Relaxed structures from a DFT study of As substituting for Si at the Σ5 (210)[001] symmetric tilt grain boundary in diamond-cubic Si

They can include metastable forms and reference structures, such as a clean host or a free molecule. Learned potentials proposed many of the starting structures, and made any amorphous part.

A periodic cell (AsSi143), relaxed in r2SCAN:
144
Lattice="8.1664 6.0868 0 -8.1664 6.0868 0 0 0 29.2771" pbc="T T T"
Si -2.72 2.891 0.003
Si 2.726 2.894 0.001
Si 0 8.978 0.001
Si -0.914 4.271 0.766
Si 4.535 4.273 0.762
Si 1.811 10.357 0.761
Si -7.692 6.154 1.104
Si -2.247 6.159 1.111
Si 3.203 6.16 1.108
Si 1.749 1.865 1.856
Si -0.974 7.959 1.864
Si 4.472 7.964 1.867
Si 0.395 3.638 2.579
Si -2.347 9.72 2.584
Si 3.093 9.721 2.587
Si 1.778 5.516 2.946
Si 7.221 5.503 2.944
Si -3.672 5.501 2.951
Si -5.021 7.316 3.641
Si 0.416 7.311 3.65
Si 5.859 7.293 3.653
Si -1.018 3.061 4.319
Si -3.704 9.127 4.37
Si 1.735 9.129 4.37
Si -2.354 4.917 4.844
Si 3.106 4.902 4.814
Si 0.361 10.982 4.83
Si -6.365 6.638 5.462
Si -0.962 6.7 5.472
Si 4.477 6.698 5.478
As 0.4 2.417 6.156
Si -2.323 8.504 6.155
Si 3.118 8.504 6.155
Si -3.701 4.281 6.667
Si 1.79 4.34 6.68
Si -0.973 10.365 6.673
Si -5.06 6.083 7.337
Si 0.363 6.091 7.322
Si 5.81 6.065 7.31
Si -1.025 1.774 8.016
Si -3.688 7.881 7.968
Si 1.751 7.88 7.967
Si -2.328 3.678 8.483
Si 3.127 3.652 8.492
Si 0.4 9.746 8.482
Si -6.408 5.465 9.165
Si -0.962 5.475 9.169
Si 4.476 5.474 9.165
Si 0.388 1.176 9.808
Si -2.344 7.267 9.807
Si 3.096 7.266 9.804
Si -3.708 3.039 10.268
Si 1.733 3.046 10.272
Si -0.986 9.129 10.268
Si -5.024 4.863 10.987
Si 0.419 4.866 10.991
Si 5.862 4.86 10.985
Si -3.669 6.666 11.685
Si 1.775 6.668 11.686
Si 7.214 6.667 11.681
Si -2.347 2.454 12.053
Si 3.097 2.451 12.054
Si 0.374 8.539 12.053
Si -0.975 4.217 12.775
Si 4.469 4.217 12.772
Si 1.748 10.302 12.773
Si -7.692 6.017 13.526
Si -2.248 6.019 13.53
Si 3.197 6.018 13.53
Si 1.808 1.816 13.876
Si -0.912 7.903 13.877
Si 4.532 7.903 13.877
Si 0 3.198 14.637
Si -2.722 9.285 14.636
Si 2.723 9.285 14.637
Si -1.811 1.819 15.396
Si -4.533 7.906 15.396
Si 0.912 7.906 15.396
Si -3.196 6.023 15.748
Si 2.249 6.023 15.747
Si 7.692 6.022 15.745
Si -4.472 4.223 16.5
Si 0.972 4.223 16.5
Si -1.75 10.31 16.499
Si -3.097 2.46 17.219
Si 2.346 2.46 17.218
Si -0.375 8.547 17.218
Si -7.221 6.676 17.59
Si -1.777 6.677 17.591
Si 3.667 6.676 17.592
Si -5.865 4.873 18.286
Si -0.421 4.873 18.286
Si 5.024 4.873 18.286
Si -1.738 3.054 19.006
Si 3.706 3.054 19.006
Si 0.984 9.141 19.006
Si -0.381 1.191 19.473
Si -3.103 7.278 19.472
Si 2.341 7.278 19.473
Si -4.485 5.482 20.113
Si 0.959 5.481 20.113
Si 6.404 5.481 20.113
Si -3.129 3.671 20.79
Si 2.316 3.671 20.79
Si -0.406 9.757 20.79
Si 0.969 1.805 21.312
Si -1.754 7.892 21.311
Si 3.691 7.892 21.312
Si -5.828 6.09 21.957
Si -0.384 6.09 21.957
Si 5.06 6.09 21.957
Si -1.754 4.286 22.604
Si 3.69 4.286 22.604
Si 0.968 10.373 22.604
Si -0.406 2.421 23.126
Si -3.129 8.508 23.124
Si 2.316 8.508 23.125
Si -4.485 6.697 23.802
Si 0.959 6.697 23.802
Si 6.404 6.697 23.802
Si -3.103 4.902 24.443
Si 2.341 4.902 24.443
Si -0.381 10.988 24.442
Si 0.984 3.039 24.913
Si -1.738 9.124 24.91
Si 3.706 9.124 24.91
Si -5.864 7.305 25.628
Si -0.421 7.305 25.628
Si 5.024 7.306 25.628
Si -7.22 5.501 26.323
Si -1.777 5.502 26.325
Si 3.668 5.502 26.324
Si -0.376 3.633 26.7
Si -3.098 9.718 26.696
Si 2.347 9.717 26.697
Si -1.749 1.867 27.416
Si -4.471 7.954 27.416
Si 0.972 7.955 27.415
Si -3.195 6.154 28.169
Si 2.25 6.157 28.168
Si 7.693 6.153 28.165
Si -4.532 4.27 28.521
Si 0.913 4.274 28.525
Si -1.81 10.358 28.519

A periodic cell (AsSi143), relaxed in r2SCAN:
144
Lattice="8.1664 6.0868 0 -8.1664 6.0868 0 0 0 29.2771" pbc="T T T"
Si -2.722 2.89 0.002
Si 2.721 2.89 0.002
Si -0.001 8.977 0.003
Si -0.913 4.271 0.763
Si 4.53 4.271 0.763
Si 1.809 10.358 0.762
Si -7.693 6.156 1.109
Si -2.248 6.156 1.109
Si 3.197 6.157 1.113
Si 1.746 1.87 1.864
Si -0.976 7.957 1.866
Si 4.47 7.959 1.866
Si 0.375 3.634 2.587
Si -2.347 9.723 2.585
Si 3.096 9.721 2.586
Si -3.669 5.505 2.952
Si 1.771 5.506 2.957
Si 7.219 5.508 2.953
Si -5.026 7.308 3.647
Si 0.418 7.314 3.653
Si 5.865 7.311 3.651
Si -0.986 3.047 4.371
Si -3.712 9.127 4.366
Si 1.736 9.131 4.37
Si -2.348 4.907 4.834
Si 3.112 4.91 4.83
Si 0.378 10.993 4.831
Si -6.406 6.699 5.468
Si -0.967 6.699 5.473
Si 4.481 6.709 5.473
Si -2.316 8.521 6.145
Si 0.396 2.408 6.155
Si 3.123 8.514 6.155
Si 1.699 4.311 6.622
Si -3.693 4.293 6.67
Si -0.965 10.379 6.669
Si -5.082 6.082 7.316
Si 0.367 6.107 7.328
Si 5.83 6.09 7.301
Si -0.979 1.805 7.97
Si -3.656 7.833 7.956
Si 1.749 7.894 7.965
Si -2.327 3.668 8.482
As 3.122 3.67 8.482
Si 0.4 9.756 8.483
Si -6.406 5.473 9.165
Si -0.968 5.475 9.159
Si 4.525 5.536 9.175
Si 0.367 1.167 9.794
Si -2.339 7.271 9.824
Si 3.083 7.278 9.808
Si -3.708 3.044 10.267
Si 1.703 3.024 10.318
Si -0.981 9.132 10.268
Si -5.028 4.863 10.986
Si 0.414 4.88 10.984
Si 5.868 4.857 10.996
Si -3.666 6.658 11.691
Si 1.777 6.67 11.693
Si 7.216 6.671 11.687
Si 3.116 2.449 12.06
Si -2.351 2.452 12.051
Si 0.375 8.54 12.054
Si -0.972 4.21 12.771
Si 4.472 4.221 12.78
Si 1.749 10.302 12.774
Si -7.691 6.014 13.527
Si -2.241 6.014 13.53
Si 3.197 6.019 13.533
Si 1.808 1.816 13.873
Si -0.909 7.901 13.877
Si 4.534 7.904 13.878
Si 0.003 3.197 14.636
Si -2.718 9.281 14.637
Si 2.723 9.284 14.637
Si -1.808 1.817 15.395
Si -4.53 7.902 15.39
Si 0.913 7.904 15.396
Si -3.193 6.018 15.746
Si 2.251 6.021 15.75
Si 7.695 6.021 15.745
Si -4.471 4.22 16.5
Si 0.975 4.221 16.499
Si -1.748 10.307 16.499
Si -3.095 2.458 17.218
Si 2.348 2.456 17.214
Si -0.374 8.544 17.218
Si -7.22 6.673 17.59
Si -1.775 6.674 17.591
Si 3.67 6.674 17.592
Si -5.864 4.87 18.286
Si -0.42 4.87 18.285
Si 5.025 4.87 18.285
Si 3.707 3.05 19.003
Si -1.737 3.051 19.005
Si 0.985 9.138 19.005
Si -0.381 1.188 19.471
Si -3.103 7.275 19.471
Si 2.342 7.275 19.472
Si -4.485 5.479 20.113
Si 0.96 5.479 20.113
Si 6.404 5.478 20.113
Si -3.129 3.668 20.789
Si 2.316 3.667 20.788
Si -0.406 9.754 20.789
Si 0.968 1.802 21.311
Si -1.754 7.889 21.311
Si 3.69 7.889 21.311
Si -5.829 6.087 21.957
Si -0.384 6.087 21.956
Si 5.06 6.086 21.957
Si -1.755 4.284 22.603
Si 3.69 4.283 22.603
Si 0.968 10.37 22.604
Si -0.407 2.418 23.124
Si -3.13 8.505 23.124
Si 2.315 8.505 23.124
Si -4.486 6.694 23.802
Si 0.958 6.694 23.802
Si 6.402 6.694 23.802
Si -3.104 4.898 24.442
Si 2.34 4.899 24.442
Si -0.382 10.985 24.442
Si 0.983 3.035 24.91
Si -1.74 9.122 24.91
Si 3.704 9.122 24.91
Si -5.867 7.303 25.628
Si -0.422 7.303 25.628
Si 5.022 7.303 25.628
Si -7.223 5.499 26.324
Si -1.779 5.499 26.323
Si 3.665 5.5 26.325
Si -0.377 3.629 26.696
Si -3.1 9.715 26.697
Si 2.345 9.715 26.697
Si -1.752 1.865 27.415
Si -4.474 7.952 27.415
Si 0.97 7.952 27.416
Si -3.197 6.152 28.168
Si 2.246 6.153 28.171
Si 7.691 6.152 28.168
Si -4.534 4.269 28.52
Si 0.91 4.269 28.52
Si -1.812 10.356 28.52

A periodic cell (AsSi143), relaxed in r2SCAN:
144
Lattice="8.1664 6.0868 0 -8.1664 6.0868 0 0 0 29.2771" pbc="T T T"
Si -2.722 2.893 0.003
Si 2.722 2.893 0.001
Si -0.001 8.981 0.004
Si -0.914 4.277 0.763
Si 4.53 4.274 0.762
Si 1.809 10.362 0.763
Si -7.694 6.159 1.108
Si -2.25 6.161 1.109
Si 3.201 6.16 1.111
Si 1.747 1.872 1.863
Si -0.978 7.961 1.866
Si 4.47 7.963 1.867
Si 0.377 3.635 2.582
Si -2.349 9.73 2.586
Si 3.095 9.725 2.586
Si -3.668 5.507 2.949
Si 1.767 5.513 2.947
Si 7.224 5.51 2.953
Si -5.024 7.308 3.644
Si 0.422 7.319 3.648
Si 5.869 7.309 3.649
Si -0.99 3.053 4.362
Si -3.699 9.113 4.373
Si 1.739 9.133 4.373
Si -2.35 4.908 4.833
Si 3.153 4.927 4.786
Si 0.378 10.996 4.834
Si -6.389 6.692 5.473
Si -0.964 6.699 5.457
Si 4.497 6.717 5.485
Si 0.364 2.364 6.143
Si -2.308 8.509 6.159
Si 3.129 8.512 6.152
Si -3.688 4.286 6.672
As 1.755 4.284 6.672
Si -0.961 10.373 6.672
Si -5.062 6.082 7.321
Si 0.345 6.141 7.33
Si 5.833 6.084 7.316
Si -0.975 1.799 7.986
Si -3.681 7.87 7.956
Si 1.77 7.893 7.969
Si 3.162 3.639 8.538
Si -2.323 3.662 8.485
Si 0.405 9.748 8.484
Si -6.402 5.469 9.162
Si -0.963 5.462 9.171
Si 4.489 5.487 9.16
Si 0.378 1.171 9.808
Si -2.338 7.27 9.803
Si 3.101 7.27 9.81
Si -3.709 3.045 10.269
Si 1.718 3.04 10.276
Si -0.983 9.131 10.266
Si -5.026 4.862 10.987
Si 0.419 4.867 10.994
Si 5.861 4.858 10.985
Si -3.667 6.662 11.681
Si 1.776 6.668 11.688
Si 7.216 6.663 11.685
Si 3.102 2.451 12.049
Si -2.349 2.45 12.052
Si 0.374 8.539 12.053
Si -0.978 4.214 12.773
Si 4.468 4.217 12.771
Si 1.747 10.303 12.772
Si -7.695 6.014 13.527
Si -2.249 6.017 13.527
Si 3.195 6.017 13.529
Si 1.806 1.813 13.87
Si -0.914 7.901 13.875
Si 4.53 7.902 13.875
Si 0 3.196 14.634
Si -2.723 9.283 14.633
Si 2.721 9.283 14.635
Si -1.811 1.818 15.394
Si -4.535 7.905 15.391
Si 0.91 7.905 15.395
Si -3.199 6.022 15.745
Si 2.246 6.022 15.747
Si 7.691 6.021 15.746
Si -4.474 4.222 16.499
Si 0.97 4.221 16.498
Si -1.753 10.308 16.498
Si -3.099 2.459 17.217
Si 2.344 2.458 17.216
Si -0.378 8.546 17.217
Si -7.223 6.674 17.591
Si -1.78 6.675 17.59
Si 3.665 6.675 17.591
Si -5.867 4.871 18.286
Si -0.423 4.871 18.285
Si 5.022 4.871 18.285
Si -1.74 3.052 19.005
Si 3.704 3.052 19.004
Si 0.982 9.139 19.005
Si -0.383 1.189 19.472
Si -3.105 7.276 19.472
Si 2.339 7.276 19.472
Si -4.487 5.48 20.113
Si 0.957 5.48 20.113
Si 6.402 5.48 20.113
Si -3.131 3.669 20.79
Si 2.313 3.669 20.789
Si -0.409 9.756 20.79
Si 0.966 1.804 21.312
Si -1.756 7.891 21.312
Si 3.688 7.891 21.312
Si -5.83 6.088 21.957
Si -0.386 6.088 21.957
Si 5.058 6.088 21.957
Si -1.756 4.285 22.604
Si 3.688 4.285 22.604
Si 0.966 10.371 22.604
Si -0.409 2.42 23.125
Si -3.131 8.506 23.125
Si 2.313 8.506 23.125
Si -4.487 6.696 23.802
Si 0.957 6.696 23.802
Si 6.401 6.696 23.803
Si -3.105 4.9 24.443
Si 2.339 4.9 24.444
Si -0.383 10.987 24.443
Si 0.982 3.037 24.911
Si -1.74 9.124 24.911
Si 3.704 9.123 24.91
Si -5.867 7.304 25.629
Si -0.423 7.305 25.629
Si 5.021 7.305 25.629
Si -7.223 5.501 26.325
Si -1.779 5.502 26.324
Si 3.665 5.502 26.326
Si -0.378 3.631 26.697
Si -3.1 9.718 26.698
Si 2.345 9.717 26.698
Si -1.752 1.868 27.416
Si -4.474 7.954 27.415
Si 0.969 7.955 27.417
Si -3.198 6.154 28.168
Si 2.245 6.155 28.17
Si 7.69 6.155 28.168
Si -4.534 4.271 28.521
Si 0.91 4.271 28.521
Si -1.812 10.358 28.521

A periodic cell (AsSi143), relaxed in r2SCAN:
144
Lattice="8.1664 6.0868 0 -8.1664 6.0868 0 0 0 29.2771" pbc="T T T"
Si -2.721 2.892 0.001
Si 2.725 2.893 0.006
Si 0 8.978 0.001
Si -0.914 4.273 0.762
Si 4.533 4.275 0.763
Si 1.809 10.36 0.76
Si -7.692 6.157 1.11
Si -2.247 6.16 1.106
Si 3.195 6.158 1.109
Si 1.742 1.872 1.868
Si -0.975 7.96 1.864
Si 4.47 7.958 1.863
Si 0.373 3.64 2.587
Si -2.344 9.724 2.586
Si 3.097 9.721 2.581
Si -3.667 5.505 2.943
Si 1.778 5.508 2.951
Si 7.223 5.513 2.954
Si -5.009 7.315 3.641
Si 0.421 7.309 3.645
Si 5.861 7.31 3.65
Si -0.992 3.039 4.37
Si -3.708 9.136 4.368
Si 1.736 9.126 4.363
Si -2.34 4.918 4.822
Si 3.098 4.91 4.835
Si 0.372 10.978 4.836
Si -6.446 6.725 5.423
Si -0.953 6.702 5.473
Si 4.484 6.704 5.474
Si -2.312 8.508 6.137
Si 0.393 2.438 6.163
Si 3.11 8.501 6.152
Si -3.652 4.234 6.656
Si 1.751 4.291 6.669
Si -0.977 10.377 6.675
As -5.066 6.088 7.319
Si 0.378 6.088 7.319
Si 5.817 6.088 7.319
Si -0.977 1.798 7.962
Si -3.651 7.941 7.98
Si 1.751 7.883 7.968
Si -2.312 3.667 8.501
Si 3.111 3.673 8.486
Si 0.393 9.736 8.475
Si -6.449 5.448 9.216
Si -0.954 5.472 9.165
Si 4.484 5.472 9.164
Si 0.371 1.197 9.802
Si -2.34 7.256 9.816
Si 3.097 7.266 9.803
Si -3.709 3.039 10.27
Si 1.736 3.049 10.274
Si -0.993 9.135 10.268
Si -5.011 4.859 10.997
Si 0.421 4.865 10.992
Si 5.86 4.864 10.988
Si -3.668 6.668 11.694
Si 1.778 6.666 11.686
Si 7.223 6.662 11.684
Si 0.372 8.534 12.05
Si -2.344 2.451 12.052
Si 3.097 2.454 12.056
Si -0.974 4.215 12.774
Si 4.47 4.217 12.774
Si 1.741 10.302 12.77
Si -7.69 6.018 13.528
Si -2.246 6.014 13.532
Si 3.197 6.017 13.529
Si 1.81 1.816 13.878
Si -0.913 7.902 13.876
Si 4.534 7.901 13.875
Si 0.001 3.196 14.637
Si -2.721 9.283 14.636
Si 2.725 9.282 14.631
Si -1.81 1.818 15.395
Si -4.532 7.905 15.396
Si 0.913 7.905 15.393
Si -3.196 6.022 15.748
Si 2.249 6.022 15.746
Si 7.693 6.021 15.746
Si -4.473 4.221 16.497
Si 0.973 4.222 16.499
Si -1.749 10.308 16.499
Si -3.098 2.458 17.217
Si 2.347 2.459 17.218
Si -0.374 8.545 17.217
Si -7.221 6.675 17.59
Si -1.776 6.675 17.592
Si 3.668 6.674 17.591
Si -5.865 4.87 18.285
Si -0.42 4.871 18.286
Si 5.024 4.871 18.286
Si -1.739 3.052 19.005
Si 3.707 3.052 19.006
Si 0.984 9.138 19.005
Si -0.381 1.189 19.471
Si -3.103 7.276 19.472
Si 2.341 7.276 19.472
Si -4.485 5.479 20.113
Si 0.959 5.479 20.113
Si 6.403 5.479 20.113
Si -3.129 3.668 20.789
Si 2.316 3.669 20.79
Si -0.406 9.755 20.789
Si 0.968 1.803 21.311
Si -1.754 7.89 21.311
Si 3.69 7.89 21.311
Si -5.829 6.087 21.957
Si -0.384 6.087 21.957
Si 5.06 6.087 21.957
Si -1.754 4.284 22.603
Si 3.69 4.284 22.604
Si 0.968 10.371 22.604
Si -0.407 2.418 23.124
Si -3.129 8.505 23.124
Si 2.315 8.505 23.124
Si -4.486 6.695 23.802
Si 0.958 6.695 23.802
Si 6.403 6.695 23.802
Si -3.103 4.899 24.442
Si 2.341 4.899 24.442
Si -0.382 10.986 24.443
Si 0.983 3.036 24.91
Si -1.739 9.122 24.91
Si 3.706 9.122 24.909
Si -5.866 7.304 25.629
Si -0.421 7.303 25.628
Si 5.023 7.303 25.628
Si -7.222 5.5 26.324
Si -1.777 5.5 26.323
Si 3.666 5.5 26.324
Si -0.376 3.629 26.697
Si -3.1 9.716 26.697
Si 2.345 9.715 26.695
Si -1.751 1.866 27.415
Si -4.474 7.953 27.417
Si 0.971 7.952 27.415
Si -3.198 6.152 28.166
Si 2.247 6.152 28.168
Si 7.691 6.153 28.168
Si -4.533 4.269 28.518
Si 0.911 4.269 28.521
Si -1.811 10.357 28.519

A periodic cell (AsSi143), relaxed in r2SCAN:
144
Lattice="8.1664 6.0868 0 -8.1664 6.0868 0 0 0 29.2771" pbc="T T T"
Si -2.724 2.884 0
Si 2.72 2.884 0
Si -0.001 8.971 0.001
Si -0.914 4.265 0.76
Si 4.53 4.265 0.761
Si 1.808 10.352 0.762
Si -7.694 6.149 1.109
Si -2.25 6.149 1.11
Si 3.194 6.149 1.109
Si 1.747 1.863 1.864
Si -0.975 7.95 1.865
Si 4.469 7.95 1.863
Si 0.374 3.628 2.583
Si -2.348 9.715 2.583
Si 3.097 9.714 2.584
Si -3.668 5.5 2.954
Si 1.775 5.5 2.954
Si 7.219 5.5 2.953
Si -5.025 7.304 3.649
Si 5.863 7.304 3.649
Si 0.42 7.304 3.651
Si -0.987 3.037 4.368
Si -3.709 9.124 4.369
Si 1.735 9.124 4.37
Si -2.341 4.902 4.835
Si 3.101 4.901 4.834
Si 0.379 10.988 4.834
Si -6.406 6.698 5.474
Si -0.962 6.699 5.478
Si 4.482 6.698 5.474
Si 0.406 2.422 6.15
Si -2.317 8.511 6.152
Si 3.128 8.508 6.152
Si -3.694 4.29 6.67
Si 1.752 4.287 6.671
Si -0.969 10.376 6.671
Si -5.061 6.092 7.317
Si 0.389 6.091 7.319
Si 5.827 6.09 7.316
Si -0.97 1.805 7.961
Si -3.693 7.895 7.964
Si 1.755 7.897 7.969
Si -2.319 3.67 8.477
Si 3.127 3.678 8.482
Si 0.404 9.761 8.482
Si -6.405 5.481 9.157
Si -0.975 5.487 9.151
Si 4.487 5.483 9.16
Si 0.377 1.186 9.795
Si -2.342 7.286 9.801
Si 3.106 7.272 9.804
Si 1.746 3.037 10.264
Si -3.711 3.067 10.259
Si -0.982 9.146 10.267
Si 0.461 4.893 10.928
Si -5.033 4.874 10.986
Si 5.862 4.876 10.985
Si -3.672 6.67 11.668
Si 1.786 6.682 11.696
Si 7.238 6.666 11.683
Si -2.387 2.405 12.047
Si 0.375 8.546 12.05
Si 3.102 2.461 12.057
As -0.975 4.22 12.775
Si 4.478 4.221 12.776
Si 1.749 10.305 12.775
Si -7.697 6.012 13.532
Si 3.192 6.01 13.534
Si -2.287 6.07 13.545
Si 1.819 1.802 13.87
Si -0.894 7.909 13.879
Si 4.519 7.904 13.896
Si -2.718 9.278 14.635
Si 2.717 9.293 14.644
Si 0.015 3.149 14.684
Si -1.825 1.807 15.402
Si -4.531 7.904 15.392
Si 0.915 7.91 15.405
Si 7.694 6.018 15.75
Si -3.2 6.017 15.772
Si 2.254 6.03 15.751
Si -4.475 4.218 16.509
Si 0.976 4.24 16.509
Si -1.749 10.305 16.5
Si -3.098 2.46 17.23
Si 2.345 2.458 17.215
Si -0.373 8.548 17.226
Si -7.222 6.677 17.591
Si -1.773 6.68 17.6
Si 3.67 6.676 17.595
Si -5.866 4.875 18.292
Si -0.421 4.875 18.295
Si 5.025 4.871 18.286
Si -1.734 3.054 19.011
Si 3.704 3.057 19.004
Si 0.986 9.142 19.01
Si -0.38 1.191 19.473
Si -3.108 7.281 19.474
Si 2.342 7.279 19.474
Si -4.486 5.482 20.115
Si 0.961 5.484 20.116
Si 6.403 5.481 20.111
Si -3.129 3.672 20.791
Si 2.315 3.671 20.79
Si -0.407 9.758 20.791
Si 0.969 1.805 21.311
Si -1.755 7.894 21.311
Si 3.692 7.893 21.312
Si -5.829 6.089 21.958
Si -0.386 6.09 21.957
Si 5.06 6.089 21.955
Si -1.753 4.286 22.604
Si 3.691 4.286 22.603
Si 0.968 10.373 22.604
Si -0.408 2.419 23.123
Si -3.131 8.507 23.124
Si 2.314 8.506 23.123
Si -4.486 6.695 23.802
Si 0.958 6.696 23.801
Si 6.403 6.695 23.8
Si -3.104 4.899 24.442
Si 2.34 4.899 24.441
Si -0.382 10.986 24.442
Si 0.983 3.035 24.908
Si -1.739 9.122 24.909
Si 3.705 9.122 24.908
Si -5.867 7.302 25.627
Si -0.423 7.302 25.627
Si 5.022 7.301 25.626
Si -7.223 5.498 26.323
Si -1.779 5.498 26.323
Si 3.665 5.498 26.322
Si -0.378 3.626 26.694
Si -3.1 9.713 26.695
Si 2.344 9.713 26.695
Si -1.752 1.862 27.413
Si -4.474 7.949 27.414
Si 0.97 7.949 27.414
Si -3.199 6.148 28.168
Si 2.246 6.148 28.167
Si 7.69 6.148 28.168
Si -4.535 4.264 28.518
Si 0.91 4.264 28.517
Si -1.812 10.351 28.518

A periodic cell (AsSi143), relaxed in r2SCAN:
144
Lattice="8.1664 6.0868 0 -8.1664 6.0868 0 0 0 29.2771" pbc="T T T"
Si -2.724 2.887 0.001
Si 2.72 2.886 0.001
Si -0.002 8.973 0.002
Si -0.915 4.269 0.761
Si 4.529 4.268 0.762
Si 1.807 10.355 0.761
Si -7.694 6.153 1.11
Si -2.25 6.153 1.109
Si 3.194 6.153 1.109
Si 1.746 1.868 1.865
Si -0.978 7.955 1.866
Si 4.468 7.955 1.865
Si 0.373 3.633 2.584
Si -2.349 9.72 2.586
Si 3.095 9.719 2.585
Si -3.671 5.505 2.954
Si 1.773 5.506 2.953
Si 7.218 5.505 2.955
Si -5.025 7.311 3.65
Si 5.863 7.31 3.65
Si 0.418 7.31 3.651
Si -0.989 3.044 4.369
Si -3.713 9.133 4.371
Si 1.733 9.131 4.37
Si -2.344 4.908 4.833
Si 3.098 4.911 4.834
Si 0.378 10.994 4.835
Si -6.409 6.707 5.472
Si -0.964 6.704 5.476
Si 4.482 6.705 5.475
Si 0.405 2.43 6.151
Si -2.313 8.517 6.151
Si 3.127 8.515 6.151
Si -3.694 4.293 6.667
Si 1.747 4.298 6.67
Si -0.972 10.385 6.673
Si -5.065 6.094 7.309
Si 0.379 6.103 7.319
Si 5.824 6.099 7.317
Si -0.971 1.811 7.96
Si -3.709 7.905 7.951
Si 1.755 7.899 7.966
Si -2.317 3.675 8.474
Si 3.127 3.688 8.477
Si 0.408 9.761 8.481
Si -6.41 5.497 9.149
Si -0.956 5.473 9.162
Si 4.487 5.49 9.162
Si -2.31 7.303 9.742
Si 0.371 1.195 9.799
Si 3.1 7.283 9.803
Si 1.727 3.058 10.241
Si -3.694 3.051 10.261
Si -0.976 9.158 10.275
Si -5.06 4.828 10.969
Si 0.427 4.877 10.986
Si 5.865 4.878 10.983
As -3.662 6.676 11.682
Si 1.786 6.672 11.686
Si 7.225 6.674 11.684
Si 0.386 8.543 12.048
Si -2.351 2.45 12.053
Si 3.053 2.514 12.058
Si -0.958 4.195 12.761
Si 4.487 4.226 12.775
Si 1.748 10.31 12.791
Si -7.699 6.018 13.53
Si 3.195 6.013 13.531
Si -2.171 5.992 13.59
Si 1.814 1.806 13.885
Si -0.896 7.922 13.879
Si 4.538 7.897 13.877
Si 0.004 3.194 14.64
Si -2.718 9.284 14.638
Si 2.733 9.279 14.64
Si -1.808 1.814 15.396
Si -4.525 7.901 15.394
Si 0.921 7.903 15.402
Si 2.255 6.016 15.748
Si 7.698 6.019 15.749
Si -3.196 6.015 15.763
Si -4.469 4.211 16.507
Si 0.979 4.217 16.502
Si -1.745 10.307 16.502
Si -3.091 2.451 17.222
Si 2.351 2.451 17.219
Si -0.372 8.543 17.22
Si -7.217 6.67 17.593
Si -1.768 6.673 17.599
Si 3.671 6.67 17.594
Si -5.863 4.867 18.29
Si -0.416 4.865 18.288
Si 5.026 4.867 18.288
Si -1.735 3.047 19.009
Si 3.708 3.048 19.006
Si 0.986 9.135 19.009
Si -0.378 1.185 19.473
Si -3.103 7.273 19.476
Si 2.343 7.272 19.473
Si -4.483 5.475 20.116
Si 0.961 5.476 20.115
Si 6.405 5.476 20.114
Si -3.127 3.665 20.791
Si 2.317 3.664 20.79
Si -0.406 9.752 20.791
Si 0.97 1.799 21.312
Si -1.752 7.887 21.314
Si 3.691 7.886 21.312
Si -5.828 6.084 21.958
Si -0.384 6.083 21.958
Si 5.06 6.084 21.957
Si -1.754 4.28 22.605
Si 3.691 4.281 22.604
Si 0.968 10.367 22.605
Si -0.407 2.415 23.124
Si -3.13 8.502 23.125
Si 2.315 8.502 23.124
Si -4.486 6.691 23.803
Si 0.958 6.691 23.802
Si 6.402 6.691 23.802
Si -3.104 4.895 24.443
Si 2.341 4.896 24.442
Si -0.382 10.983 24.443
Si 0.983 3.032 24.909
Si -1.739 9.119 24.91
Si 3.705 9.119 24.91
Si -5.867 7.3 25.628
Si -0.422 7.3 25.628
Si 5.022 7.3 25.628
Si -7.224 5.496 26.324
Si -1.779 5.496 26.324
Si 3.665 5.496 26.323
Si -0.378 3.625 26.695
Si -3.1 9.712 26.696
Si 2.344 9.712 26.695
Si -1.752 1.862 27.415
Si -4.474 7.949 27.415
Si 0.969 7.949 27.415
Si -3.199 6.149 28.168
Si 2.246 6.149 28.168
Si 7.689 6.149 28.169
Si -4.535 4.266 28.518
Si 0.909 4.266 28.518
Si -1.813 10.353 28.519
